Relaxed crystal structures

NiMnO2 (R-3m), relaxed in r2SCAN:
{"group": "R-3m", "cell": {"a": 3.04, "c": 14.667}, "sites": [["Ni", "3a", 0, 0, 0], ["Mn", "3b", 0, 0, 0.5], ["O", "6c", 0, 0, 0.2533]]}

KNiO (Fmmm), relaxed in r2SCAN:
{"group": "Fmmm", "cell": {"a": 5.513, "b": 12.857, "c": 12.984}, "sites": [["K", "16m", 0, 0.1474, 0.1559], ["Ni", "8h", 0, 0.3571, 0], ["Ni", "8i", 0, 0, 0.3781], ["O", "16m", 0, 0.1411, 0.3635]]}

K3NiO2 (P41212), relaxed in r2SCAN:
{"group": "P4_12_12", "cell": {"a": 6.022, "c": 13.745}, "sites": [["Ni", "4a", 1.004, 1.004, 0], ["K", "4a", 0.5568, 0.5568, 0], ["K", "8b", 0.0232, 0.5229, 0.1253], ["O", "8b", 0.2115, 0.8012, -0.0118]]}
